Relaxed structures from a DFT study of Ru(cyclo[C(CHCH3)CHCHCHCHCH]) adsorbed on Ru(10-11)

They can include metastable forms and reference structures, such as a clean host or a free molecule. Learned potentials proposed many of the starting structures, and made any amorphous part.

A slab (C8H9Ru57), relaxed in rev-vdW-DF2 with the first 28 atoms held:
74
Lattice="9.7555 0 0 -4.8777 9.4871 0 0 0 25" pbc="T T F"
Ru 3.493 0 6
Ru 8.371 1.355 6
Ru 3.493 2.711 6
Ru -1.385 4.066 6
Ru 3.493 5.421 6
Ru -1.385 6.777 6
Ru 3.493 8.132 6
Ru 0.866 0 6.343
Ru 5.743 1.355 6.343
Ru 0.866 2.711 6.343
Ru 5.744 4.066 6.343
Ru 0.866 5.421 6.343
Ru 5.744 6.777 6.343
Ru 0.866 8.132 6.343
Ru 7.241 0 8.058
Ru 2.363 1.355 8.058
Ru 7.241 2.711 8.058
Ru 2.363 4.066 8.058
Ru -2.515 5.421 8.058
Ru 2.363 6.777 8.058
Ru -2.515 8.132 8.058
Ru 4.614 0 8.401
Ru -0.264 1.355 8.401
Ru 4.614 2.711 8.401
Ru -0.264 4.066 8.401
Ru 4.614 5.421 8.401
Ru -0.264 6.777 8.401
Ru 4.614 8.132 8.401
Ru 1.211 0.007 10.142
Ru 6.119 1.356 10.114
Ru 1.224 2.721 10.147
Ru 6.109 4.075 10.144
Ru 6.106 6.777 10.117
Ru 1.214 8.135 10.143
Ru 1.23 5.43 10.192
Ru 3.475 1.359 10.466
Ru -1.381 2.728 10.496
Ru 3.469 4.067 10.48
Ru -1.387 5.419 10.483
Ru 3.475 6.772 10.496
Ru -1.408 8.132 10.478
Ru 3.468 9.481 10.489
Ru 4.995 0.047 12.118
Ru 0.126 1.329 12.136
Ru 5.018 8.129 12.145
Ru 5.048 2.699 12.157
Ru 0.182 4.038 12.234
Ru 4.986 5.417 12.193
Ru 0.103 6.844 12.175
Ru 2.328 0.005 12.409
Ru 7.215 1.357 12.412
Ru -2.583 6.793 12.438
Ru 2.37 8.217 12.409
Ru 2.421 2.59 12.488
Ru 7.213 4.057 12.464
Ru 2.409 5.587 12.611
Ru 3.701 3.956 13.936
C -0.918 4.715 14.082
C -0.938 6.186 14.08
C 0.299 6.899 14.322
C 0.311 4.005 14.409
H -1.857 4.212 14.452
H -1.866 6.678 14.474
C 1.537 6.169 14.613
H 0.228 7.922 14.704
H 0.194 2.988 14.789
C 1.499 4.744 14.866
H 2.299 6.73 15.165
H 1.923 2.032 15.706
C 2.529 4.132 15.692
H 3.075 4.872 16.303
C 2.295 2.808 16.392
H 3.233 2.436 16.827
H 1.565 2.911 17.215

A slab (C8H9Ru57), relaxed in rev-vdW-DF2 with the first 28 atoms held:
74
Lattice="9.7555 0 0 -4.8777 9.4871 0 0 0 25" pbc="T T F"
Ru 3.493 0 6
Ru 8.371 1.355 6
Ru 3.493 2.711 6
Ru -1.385 4.066 6
Ru 3.493 5.421 6
Ru -1.385 6.777 6
Ru 3.493 8.132 6
Ru 0.866 0 6.343
Ru 5.743 1.355 6.343
Ru 0.866 2.711 6.343
Ru 5.744 4.066 6.343
Ru 0.866 5.421 6.343
Ru 5.744 6.777 6.343
Ru 0.866 8.132 6.343
Ru 7.241 0 8.058
Ru 2.363 1.355 8.058
Ru 7.241 2.711 8.058
Ru 2.363 4.066 8.058
Ru -2.515 5.421 8.058
Ru 2.363 6.777 8.058
Ru -2.515 8.132 8.058
Ru 4.614 0 8.401
Ru -0.264 1.355 8.401
Ru 4.614 2.711 8.401
Ru -0.264 4.066 8.401
Ru 4.614 5.421 8.401
Ru -0.264 6.777 8.401
Ru 4.614 8.132 8.401
Ru 6.084 1.361 10.073
Ru 6.096 4.07 10.107
Ru 6.117 6.791 10.102
Ru 1.213 8.141 10.142
Ru 1.223 0.008 10.155
Ru 1.23 2.714 10.191
Ru 1.237 5.425 10.164
Ru 8.353 0.035 10.505
Ru 3.478 1.36 10.466
Ru -1.395 2.714 10.53
Ru 3.474 4.076 10.477
Ru -1.38 5.408 10.499
Ru 3.474 6.788 10.465
Ru -1.406 8.14 10.48
Ru 5.05 0.019 12.118
Ru 4.996 2.722 12.139
Ru 0.138 6.809 12.144
Ru 5.011 8.093 12.132
Ru 0.108 1.32 12.201
Ru 0.144 4.09 12.184
Ru 5.072 5.424 12.177
Ru -2.536 6.788 12.409
Ru 2.344 8.119 12.409
Ru -2.49 9.431 12.413
Ru 7.211 1.352 12.521
Ru 2.451 2.606 12.55
Ru 2.425 5.529 12.5
Ru 7.236 4.074 12.567
Ru 3.813 4.183 13.927
C 0.039 3.907 14.348
C -0.178 1.409 14.38
C 0.654 2.588 14.422
C 8.123 1.532 14.484
C -1.409 4.028 14.494
C 7.53 2.851 14.583
H 2.385 0.294 14.743
C 2.09 2.473 14.68
H 0.244 0.483 14.778
H 0.631 4.726 14.774
H 7.607 0.717 15.006
H -1.777 4.947 14.959
H 6.555 2.93 15.064
C 2.629 1.21 15.329
H 2.425 3.38 15.274
H 3.724 1.244 15.401
H 2.207 1.057 16.34

A slab (C8H9Ru57), relaxed in rev-vdW-DF2 with the first 28 atoms held:
74
Lattice="9.7555 0 0 -4.8777 9.4871 0 0 0 25" pbc="T T F"
Ru 3.493 0 6
Ru 8.371 1.355 6
Ru 3.493 2.711 6
Ru -1.385 4.066 6
Ru 3.493 5.421 6
Ru -1.385 6.777 6
Ru 3.493 8.132 6
Ru 0.866 0 6.343
Ru 5.743 1.355 6.343
Ru 0.866 2.711 6.343
Ru 5.744 4.066 6.343
Ru 0.866 5.421 6.343
Ru 5.744 6.777 6.343
Ru 0.866 8.132 6.343
Ru 7.241 0 8.058
Ru 2.363 1.355 8.058
Ru 7.241 2.711 8.058
Ru 2.363 4.066 8.058
Ru -2.515 5.421 8.058
Ru 2.363 6.777 8.058
Ru -2.515 8.132 8.058
Ru 4.614 0 8.401
Ru -0.264 1.355 8.401
Ru 4.614 2.711 8.401
Ru -0.264 4.066 8.401
Ru 4.614 5.421 8.401
Ru -0.264 6.777 8.401
Ru 4.614 8.132 8.401
Ru 6.096 1.356 10.109
Ru 6.115 4.086 10.114
Ru 1.209 5.422 10.146
Ru 6.094 6.805 10.146
Ru 1.242 8.118 10.095
Ru 1.216 0.012 10.188
Ru 1.229 2.709 10.169
Ru 8.328 0.007 10.532
Ru 3.476 1.358 10.496
Ru 8.345 2.698 10.505
Ru 3.464 4.082 10.465
Ru -1.41 5.429 10.483
Ru 3.485 6.791 10.485
Ru -1.4 8.136 10.462
Ru 4.991 2.875 12.149
Ru 0.148 4.071 12.143
Ru 5.009 5.43 12.12
Ru 0.144 6.761 12.123
Ru 0.11 9.337 12.136
Ru 0.077 1.371 12.186
Ru 5.028 8.166 12.233
Ru 7.242 4.129 12.418
Ru 2.337 5.39 12.417
Ru -2.511 6.776 12.408
Ru 2.404 2.747 12.499
Ru 2.357 8.088 12.504
Ru -2.432 9.483 12.514
Ru 7.144 1.383 12.57
Ru 4.468 1.332 13.845
C -0.131 1.04 14.336
C 5.006 9.088 14.317
C 3.889 8.171 14.396
C 8.257 1.506 14.549
C 2.531 8.655 14.581
H 4.098 7.153 14.727
C 7.162 0.607 14.76
H 0.651 1.661 14.786
H -3.807 8.752 14.766
H 8.164 2.533 14.907
H 1.843 7.983 15.106
C 5.889 1.037 15.385
H 6.237 3.181 15.676
H 5.414 0.185 15.911
C 5.889 2.301 16.237
H 4.875 2.53 16.6
H 6.536 2.185 17.126

A slab (C8H9Ru57), relaxed in rev-vdW-DF2 with the first 28 atoms held:
74
Lattice="9.7555 0 0 -4.8777 9.4871 0 0 0 25" pbc="T T F"
Ru 3.493 0 6
Ru 8.371 1.355 6
Ru 3.493 2.711 6
Ru -1.385 4.066 6
Ru 3.493 5.421 6
Ru -1.385 6.777 6
Ru 3.493 8.132 6
Ru 0.866 0 6.343
Ru 5.743 1.355 6.343
Ru 0.866 2.711 6.343
Ru 5.744 4.066 6.343
Ru 0.866 5.421 6.343
Ru 5.744 6.777 6.343
Ru 0.866 8.132 6.343
Ru 7.241 0 8.058
Ru 2.363 1.355 8.058
Ru 7.241 2.711 8.058
Ru 2.363 4.066 8.058
Ru -2.515 5.421 8.058
Ru 2.363 6.777 8.058
Ru -2.515 8.132 8.058
Ru 4.614 0 8.401
Ru -0.264 1.355 8.401
Ru 4.614 2.711 8.401
Ru -0.264 4.066 8.401
Ru 4.614 5.421 8.401
Ru -0.264 6.777 8.401
Ru 4.614 8.132 8.401
Ru 1.211 0.009 10.143
Ru 6.116 1.346 10.117
Ru 6.093 4.071 10.105
Ru 6.121 6.797 10.096
Ru 1.211 8.117 10.146
Ru 1.23 2.725 10.169
Ru 1.216 5.422 10.185
Ru 8.346 0.003 10.482
Ru 3.463 1.352 10.467
Ru 8.343 2.732 10.5
Ru 3.477 4.07 10.494
Ru -1.429 5.42 10.532
Ru 3.478 6.788 10.461
Ru -1.396 8.125 10.49
Ru 0.153 1.355 12.143
Ru 4.986 5.58 12.127
Ru 5.016 8.154 12.128
Ru 0.135 9.485 12.117
Ru 4.994 2.555 12.154
Ru 0.072 4.052 12.184
Ru 0.153 6.749 12.226
Ru 2.334 0.04 12.416
Ru 7.247 1.304 12.421
Ru 2.367 8.144 12.408
Ru 2.401 2.687 12.502
Ru 2.447 5.433 12.516
Ru -2.516 6.837 12.503
Ru 7.137 4.056 12.576
Ru 4.472 4.097 13.845
C -0.173 4.356 14.335
C 0.145 5.781 14.306
C -0.929 6.746 14.388
C -1.56 3.951 14.552
C -2.307 6.326 14.591
H 1.11 6.079 14.738
H -0.675 7.756 14.713
H 0.586 3.704 14.783
C 7.142 4.903 14.766
H 8.048 2.938 14.942
H -2.947 7.039 15.118
C 5.87 4.47 15.388
H 4.838 6.375 15.744
H 5.988 3.479 15.862
C 5.122 5.455 16.279
H 4.198 5.003 16.674
H 5.733 5.751 17.152

A slab (C8H9Ru57), relaxed in rev-vdW-DF2 with the first 28 atoms held:
74
Lattice="9.7555 0 0 -4.8777 9.4871 0 0 0 25" pbc="T T F"
Ru 3.493 0 6
Ru 8.371 1.355 6
Ru 3.493 2.711 6
Ru -1.385 4.066 6
Ru 3.493 5.421 6
Ru -1.385 6.777 6
Ru 3.493 8.132 6
Ru 0.866 0 6.343
Ru 5.743 1.355 6.343
Ru 0.866 2.711 6.343
Ru 5.744 4.066 6.343
Ru 0.866 5.421 6.343
Ru 5.744 6.777 6.343
Ru 0.866 8.132 6.343
Ru 7.241 0 8.058
Ru 2.363 1.355 8.058
Ru 7.241 2.711 8.058
Ru 2.363 4.066 8.058
Ru -2.515 5.421 8.058
Ru 2.363 6.777 8.058
Ru -2.515 8.132 8.058
Ru 4.614 0 8.401
Ru -0.264 1.355 8.401
Ru 4.614 2.711 8.401
Ru -0.264 4.066 8.401
Ru 4.614 5.421 8.401
Ru -0.264 6.777 8.401
Ru 4.614 8.132 8.401
Ru 1.215 0.018 10.146
Ru 6.119 1.358 10.107
Ru 6.114 4.064 10.127
Ru 6.108 6.788 10.12
Ru 1.215 8.139 10.143
Ru 1.217 2.714 10.168
Ru 1.222 5.419 10.165
Ru 8.342 0.009 10.495
Ru 3.484 1.363 10.462
Ru 8.339 2.707 10.503
Ru 3.485 4.076 10.488
Ru -1.422 5.416 10.501
Ru 3.464 6.785 10.478
Ru -1.412 8.14 10.476
Ru 0.117 6.788 12.139
Ru 5.002 8.127 12.126
Ru 0.13 9.484 12.115
Ru 0.161 1.352 12.189
Ru 4.987 2.653 12.155
Ru 0.155 4.083 12.154
Ru 4.988 5.513 12.185
Ru -2.545 6.829 12.414
Ru 2.318 8.109 12.413
Ru -2.525 9.483 12.416
Ru 2.411 2.668 12.505
Ru 2.37 5.494 12.496
Ru 7.207 1.34 12.603
Ru 7.255 4.13 12.554
Ru 4.008 4.035 13.882
C -1.004 1.959 14.176
C -1.149 3.427 14.202
H 0.038 1.559 14.303
H -0.215 4.001 14.394
C 7.689 1.132 14.678
C 6.396 1.732 14.747
C 7.39 4.017 14.725
H 7.878 0.113 15.021
H 5.554 1.105 15.049
C 6.252 3.172 14.994
H -2.32 5.006 15.181
C 5.07 3.657 15.681
H 5.454 5.805 15.864
H 4.497 2.85 16.165
C 5.123 4.952 16.474
H 4.129 5.198 16.874
H 5.815 4.866 17.332
